Relaxed surfaces of Sr5K3V4Nb4O24 (C2)

Miller indices refer to the conventional cell with roughly a = 11.1 Å, b = 11.1 Å, c = 9.6 Å, beta = 125.4°. A slab's termination, or an adsorbate's site, needn't be the most stable one. Unless it was free, the lattice is the bulk crystal's, which may come from another functional.

A (001) slab (12 K, 16 Nb, 96 O, 20 Sr and 16 V atoms), relaxed in r2SCAN with the first 76 atoms held:
160
Lattice="11.1724 0 0 0.0036 11.1846 0 0 0 29.3706" pbc="T T F"
O 1.368 1.309 11.729
O 6.972 1.413 11.693
O 9.774 1.403 11.74
Nb 8.396 2.766 11.716
V 5.58 5.547 11.703
O 6.956 6.902 11.729
O 1.387 7.005 11.693
O 4.189 6.996 11.74
Nb 2.811 8.358 11.716
V 11.168 11.14 11.703
O 4.15 1.367 11.803
V 2.8 2.79 11.819
O 1.416 4.182 11.76
O 4.273 4.258 11.784
Nb 0.018 5.58 11.814
O 9.738 6.96 11.803
V 8.388 8.382 11.819
O 7.004 9.774 11.76
O 9.861 9.851 11.784
Nb 5.606 11.173 11.814
Sr 2.767 0.098 13.699
K 0.027 2.783 13.712
K 5.559 2.798 13.722
O 8.343 2.779 13.716
Sr 2.805 5.513 13.72
O 0.061 5.58 13.73
O 5.627 5.582 13.713
Sr 8.355 5.69 13.699
O 2.759 8.371 13.716
K 5.615 8.375 13.712
K 11.147 8.39 13.722
Sr 8.393 11.105 13.72
O 0.043 11.175 13.713
O 5.649 11.172 13.73
O 2.788 2.784 13.754
O 8.376 8.377 13.754
O 4.28 1.313 15.641
V 2.714 2.876 15.617
Nb 5.6 5.589 15.629
O 9.868 6.905 15.641
V 8.302 8.468 15.617
Nb 0.015 11.181 15.629
V 5.529 0.067 15.72
O 1.384 1.394 15.706
O 9.757 1.389 15.707
Nb 8.394 2.809 15.712
O 1.408 4.202 15.701
O 9.763 4.182 15.679
O 4.135 4.252 15.662
V 11.117 5.66 15.72
O 4.172 6.982 15.707
O 6.972 6.986 15.706
Nb 2.81 8.402 15.712
O 4.179 9.774 15.679
O 6.996 9.794 15.701
O 9.723 9.844 15.662
O 7.016 1.368 15.756
O 6.96 4.157 15.753
O 1.431 6.96 15.756
O 1.375 9.749 15.753
Sr 8.315 0.004 17.643
O 2.861 2.823 17.556
Sr 11.163 2.883 17.628
O 0.04 5.564 17.623
Sr 2.73 5.596 17.643
K 8.424 5.583 17.634
O 8.449 8.415 17.556
Sr 5.578 8.475 17.628
K 2.84 11.175 17.634
O 5.628 11.156 17.623
Sr 5.604 2.688 17.66
O 8.431 2.736 17.704
O 5.492 5.576 17.655
Sr 0.02 8.28 17.66
O 2.846 8.328 17.704
O 11.08 11.168 17.655
O 4.179 1.319 7.624
O 9.768 6.911 7.624
O 9.945 1.233 7.694
O 6.958 1.377 7.717
O 1.407 4.142 7.678
O 4.361 6.825 7.694
O 1.374 6.97 7.717
O 6.994 9.734 7.678
Nb 5.602 0.009 7.85
V 8.279 2.918 7.804
O 4.252 4.07 7.811
O 9.824 4.132 7.782
O 6.993 4.197 7.807
Nb 0.018 5.602 7.85
V 2.694 8.51 7.804
O 4.24 9.724 7.782
O 9.84 9.662 7.811
O 1.408 9.79 7.807
V 11.129 0.033 7.915
O 1.448 1.369 7.898
Nb 2.812 2.796 7.919
V 5.545 5.625 7.915
O 7.037 6.961 7.898
Nb 8.4 8.389 7.919
O 5.536 0.042 9.709
K 8.435 0.014 9.717
Sr 11.122 2.655 9.723
O 8.412 2.809 9.731
K 2.851 5.606 9.717
Sr 8.283 5.567 9.744
O 11.124 5.635 9.709
Sr 5.537 8.247 9.723
O 2.828 8.401 9.731
Sr 2.698 11.159 9.744
O 2.865 2.728 9.762
Sr 5.621 2.911 9.757
O 5.626 5.566 9.751
O 8.453 8.32 9.762
Sr 0.036 8.503 9.757
O 0.041 11.158 9.751
O 7.025 4.199 11.652
O 9.778 4.216 11.665
O 1.441 9.791 11.652
O 4.194 9.809 11.665
O 7.037 1.366 19.542
O 1.415 4.19 19.492
O 1.452 6.958 19.542
O 7.003 9.782 19.492
O 9.725 1.33 19.642
O 1.395 1.376 19.559
O 4.186 1.351 19.578
Nb 2.801 2.746 19.639
O 4.16 4.192 19.6
O 6.981 4.152 19.569
O 9.8 4.174 19.586
V 11.139 5.516 19.616
O 4.141 6.922 19.642
O 9.774 6.943 19.578
O 6.983 6.968 19.559
Nb 8.389 8.338 19.639
O 1.397 9.745 19.569
O 4.216 9.767 19.586
O 9.748 9.785 19.6
V 5.555 11.108 19.616
V 8.354 2.733 19.695
Nb 5.595 5.555 19.696
V 2.77 8.325 19.695
Nb 0.01 11.147 19.696
Sr 8.449 5.461 21.255
Sr 2.668 5.591 21.281
Sr 2.865 11.053 21.255
Sr 8.256 11.183 21.281
O 8.373 2.818 21.446
O 0.063 5.57 21.383
O 2.789 8.41 21.446
O 5.651 11.162 21.383
O 2.768 2.818 21.525
O 8.356 8.41 21.525
K 5.594 2.735 21.609
K 11.154 2.775 21.607
O 5.676 5.559 21.582
K 0.01 8.328 21.609
K 5.569 8.368 21.607
O 0.092 11.152 21.582

A (20-1) slab (6 K, 8 Nb, 48 O, 10 Sr and 8 V atoms, net moment 1.9 μB), relaxed in r2SCAN with the first 32 atoms held:
80
Lattice="9.6258 0 0 -3.1384 9.096 0 0 0 26.7708" pbc="T T F"
Sr 4.814 0.013 11.922
Nb 7.991 1.179 12.001
K 1.637 2.315 11.998
O 6.446 2.314 11.992
V 4.783 3.443 11.954
O 3.247 4.591 11.978
Sr 4.826 6.77 12.011
O 0.09 6.869 11.989
Nb -1.495 7.946 11.987
O 6.439 9.011 11.991
Sr 8.019 4.543 12.1
V 1.642 5.618 12.072
O 5.602 4.549 13.309
O 0.851 4.649 13.317
O 2.338 0.036 13.412
O -0.777 2.253 13.399
O 4.004 2.29 13.403
O 2.534 6.809 13.372
O 7.277 6.771 13.367
O 4.085 9.069 13.394
Sr 3.262 4.555 14.694
O 4.94 6.831 14.742
Nb 3.182 1.184 14.765
K 6.435 2.307 14.785
O 1.585 2.382 14.829
O -1.553 4.53 14.786
V 6.504 5.664 14.789
K 0.03 6.805 14.799
Nb 3.296 7.958 14.814
O 1.642 9.075 14.781
Sr 9.602 0.003 14.89
V -0.079 3.388 14.88
K 6.57 2.242 7.38
O -0.546 2.026 7.886
O 1.02 4.531 7.918
O 5.32 4.49 7.928
O 6.901 6.924 8.051
O 4.075 7.871 8.112
O 4.772 0.207 8.84
O 2.004 2.201 8.938
K -0.063 6.745 8.911
Nb 0.122 3.358 8.952
Nb 6.485 5.415 8.99
O 8.047 4.372 9.116
Sr 6.325 9.027 9.104
Sr 3.169 4.569 9.241
V 3.018 8.208 9.316
V 3.322 1.204 9.476
O 2.481 6.873 10.322
O 2.509 0.001 10.538
O -0.664 2.125 10.62
O 4.14 2.283 10.625
O 0.906 4.565 10.624
O 5.437 4.842 10.586
O 7.212 6.838 10.641
O 3.988 9.038 10.575
O 2.145 0.052 16.116
O 2.393 6.682 16.066
O 3.983 2.11 16.236
O 5.665 4.41 16.152
O 4.17 9.092 16.22
O -0.671 2.394 16.388
O 7.043 6.915 16.587
V 7.913 1.284 17.385
O 3.144 4.528 17.395
O 0.058 6.805 17.389
V -1.343 7.936 17.407
Sr 7.891 4.665 17.571
O 6.486 2.193 17.821
Nb 4.831 3.593 17.792
Nb 1.755 5.856 17.794
Sr 4.624 0.208 18.018
Sr 1.65 2.212 17.977
O 0.638 4.422 18.315
O 8.947 0.634 18.503
K 5.075 7.152 18.841
O -1.104 8.872 18.785
O 3.945 2.318 18.866
O 5.786 4.674 18.89
O 2.389 7.047 18.988

A (20-1) slab (6 K, 8 Nb, 48 O, 10 Sr and 8 V atoms, net moment 1.4 μB), relaxed in r2SCAN with the first 32 atoms held:
80
Lattice="9.6258 0 0 -3.1384 9.096 0 0 0 26.7708" pbc="T T F"
Sr 4.814 0.013 11.922
Nb 7.991 1.179 12.001
K 1.637 2.315 11.998
O 6.446 2.314 11.992
V 4.783 3.443 11.954
O 3.247 4.591 11.978
Sr 4.826 6.77 12.011
O 0.09 6.869 11.989
Nb -1.495 7.946 11.987
O 6.439 9.011 11.991
Sr 8.019 4.543 12.1
V 1.642 5.618 12.072
O 5.602 4.549 13.309
O 0.851 4.649 13.317
O 2.338 0.036 13.412
O -0.777 2.253 13.399
O 4.004 2.29 13.403
O 2.534 6.809 13.372
O 7.277 6.771 13.367
O 4.085 9.069 13.394
Sr 3.262 4.555 14.694
O 4.94 6.831 14.742
Nb 3.182 1.184 14.765
K 6.435 2.307 14.785
O 1.585 2.382 14.829
O -1.553 4.53 14.786
V 6.504 5.664 14.789
K 0.03 6.805 14.799
Nb 3.296 7.958 14.814
O 1.642 9.075 14.781
Sr 9.602 0.003 14.89
V -0.079 3.388 14.88
K 6.567 2.255 7.403
O -0.549 2.022 7.897
O 1.02 4.531 7.92
O 5.319 4.499 7.929
O 6.927 6.924 8.046
O 4.096 7.771 8.175
O 4.768 0.184 8.838
O 2.009 2.197 8.932
K -0.063 6.746 8.909
Nb 0.122 3.359 8.957
Nb 6.487 5.423 8.988
O 8.042 4.37 9.115
Sr 6.316 9.02 9.105
Sr 3.168 4.58 9.241
V 3.011 8.181 9.334
V 3.327 1.203 9.477
O 2.457 6.872 10.379
O 2.519 0.01 10.559
O -0.666 2.121 10.622
O 4.144 2.279 10.624
O 0.895 4.543 10.626
O 5.443 4.841 10.591
O 7.213 6.848 10.637
O 3.985 9.032 10.588
O 4.057 2.153 16.149
O 2.424 6.668 16.057
O 5.637 4.45 16.235
O -2.326 6.861 16.175
O 7.263 0.023 16.257
O 2.049 0.257 16.441
O -0.665 2.397 16.386
V 7.937 1.314 17.427
O 3.014 4.445 17.37
O 0.291 7.236 17.41
V -1.423 7.785 17.386
Sr 4.811 0.231 17.71
Sr 1.56 2.367 17.838
Nb 4.738 3.577 17.79
Sr 7.695 4.778 17.767
Nb 1.784 5.945 17.792
O 6.516 2.253 17.862
O 0.502 4.632 18.226
O 9.03 0.733 18.541
O 3.852 2.176 18.738
O -2.011 7.316 18.864
O 5.546 4.647 19
O 2.534 7.021 19.019
K 5.133 7.203 19.619
